Relaxed structures from a DFT study of N on O's site in amorphous InGaZnO4 of low density (4.75 g/cm³)

They can include metastable forms and reference structures, such as a clean host or a free molecule. Learned potentials proposed many of the starting structures, and made any amorphous part.

A periodic cell (Ga24In24NO95Zn24, charge -1), relaxed in HSE06:
168
Lattice="13.7357 0 0 0 13.7357 0 0 0 13.7357" pbc="T T T"
O 4.649 5.018 0.016
Ga 9.728 1.897 0.066
O 13.107 3.253 0.065
O 9.2 9.64 0.107
O 7.905 1.257 0.249
Ga 9.303 5.058 0.198
Ga 13.145 11.698 0.158
O 9.113 12.485 0.21
O 6.603 7.472 0.284
Ga 6.267 5.697 0.518
Zn 2.683 9.399 0.461
O 10.203 3.548 0.834
Zn 5.138 8.474 0.769
O 6.402 11.884 0.819
O 11.975 12.904 0.857
In 1.392 3.421 0.956
O 1.842 5.528 1.015
Zn 8.314 8.117 0.967
O 1.014 11.557 1.007
In 4.231 1.897 1.08
O 0.957 8.87 1.328
O 9.147 6.418 1.418
O 4.007 13.542 1.424
Ga 12.024 3.864 1.478
In 8.327 11.021 1.464
Zn 2.05 13.218 1.513
O 0.635 0.901 1.55
O 11.754 5.671 1.748
In 0.095 6.406 1.65
O 4.099 9.518 1.915
O 9.905 1.056 1.976
Zn 7.884 0.874 2.191
Ga 10.767 13.224 2.236
O 2.791 2.794 2.33
O 0.101 4.194 2.413
O 6.335 5.418 2.356
O 7.781 9.312 2.484
Zn 5.518 12.327 2.564
Ga 10.31 6.105 2.817
O 9.794 11.778 2.832
O 5.332 2.658 2.857
O 8.14 2.732 2.857
In 0.889 10.455 2.852
O 11.69 2.85 3.012
Ga 6.748 3.803 3.121
Zn 0.108 0.153 3.341
Zn 3.76 3.99 3.311
O 6.677 13.679 3.258
Ga 9.886 2.743 3.41
O 13.669 7.082 3.522
O 12.695 10.168 3.532
O 1.512 12.525 3.451
O 12.001 13.169 3.649
Ga 4.038 9.614 3.729
O 10.471 7.617 3.813
O 9.733 4.705 3.918
Zn 12.287 8.357 3.889
Zn 8.681 8.658 4.006
O 4.606 11.375 3.979
In 5.908 6.569 4.078
Zn 5.55 1.094 4.223
In 13.371 3.288 4.158
O 4.16 5.421 4.329
In 11.096 11.174 4.34
O 2.254 9.904 4.353
O 4.648 8.129 4.617
O 7.821 6.987 4.663
O 3.778 0.549 4.93
O 13.634 1.396 4.933
O 10.03 1.664 4.913
O 6.789 4.533 4.877
In 3.011 12.354 4.908
Zn 11.639 0.602 5.126
Ga 8.574 5.31 5.264
Ga 0.017 6.544 5.287
O 9.773 9.718 5.337
Zn 3.406 6.725 5.495
O 13.546 4.717 5.561
O 1.602 7.249 5.83
O 12.466 7.746 5.848
O 5.694 1.917 6.038
In 10.481 7.866 6.194
O 11.192 11.946 6.21
Zn 1.859 9.7 6.288
Ga 6.62 3.431 6.421
Ga 3.835 1.505 6.488
O 8.468 3.66 6.537
O 9.512 6.133 6.645
O 2.549 11.502 6.706
Zn 0.328 0.923 6.829
In 9.811 2.129 6.889
O 11.592 0.843 7.082
Zn 10.042 10.688 7.173
O 2.386 0.602 7.378
Zn 13.18 4.122 7.395
O 3.637 6.315 7.431
O 3.431 2.953 7.49
O 11.238 3.602 7.632
O 13.638 12.888 7.612
Ga 11.811 12.841 7.761
In 1.746 6.995 7.925
O 6.101 4.229 7.955
O 10.101 8.95 7.979
O 1.4 9.039 7.975
O 0.074 2.393 8.184
O 0.013 5.796 8.152
In 9.733 4.944 8.31
In 1.79 12.483 8.389
In 4.117 4.674 8.514
O 10.413 11.931 8.666
O 9.642 1.429 8.851
In 2.091 2.176 8.973
In 11.789 2.013 9.063
O 10.979 6.274 9.428
O 2.287 4.246 9.527
Ga 12.816 6.242 9.645
Ga 6.777 3.882 9.686
In 10.885 8.369 9.707
O 11.888 0 9.847
N 8.613 4.03 9.769
O 12.926 8.106 9.908
O 1.59 0.306 9.993
O 1.925 7.195 10.025
In 1.032 9.131 10.039
O 1.671 11.156 9.988
O 6.764 2.048 10.29
Ga 10.268 12.787 10.262
Ga 8.641 1.854 10.354
O 5.202 4.536 10.405
O 11.608 3.26 10.645
Zn 13.56 0.032 10.746
Ga 1.634 5.52 10.684
O 3.557 1.968 10.765
O 8.866 13.707 11.044
O 13.571 5.296 11.054
Zn 5.31 1.137 11.188
Zn 9.961 4.181 11.177
O 10.684 8.491 11.712
O 10.673 11.562 11.662
Zn 13.061 3.522 11.808
Ga 2.228 1.2 11.874
O 0.38 1.697 11.87
In 4.114 3.729 12.009
In 1.828 11.592 12.005
O 5.801 13.183 11.961
O 9.001 2.6 12.1
O 2.589 5.133 12.149
O 0.905 9.627 12.124
O 13.672 12.703 12.43
O 10.269 5.535 12.485
Zn 11.476 6.919 12.625
O 2.763 13.366 12.639
Ga 10.55 10.017 12.707
In 7.64 13.253 12.8
O 11.167 1.087 12.983
O 5.358 2.28 13.024
Zn 7.2 2.82 12.956
O 3.445 10.749 13.019
Zn 10.699 12.971 12.99
O 2.677 2.452 13.326
In 4.586 12.363 13.437
O 13.072 7.215 13.549
O 3.584 7.816 13.519
Ga 13.677 8.911 13.493
In 13.124 1.009 13.647
O 7.56 4.613 13.562
Ga 3.134 6.114 13.607
O 12.234 10.122 13.64
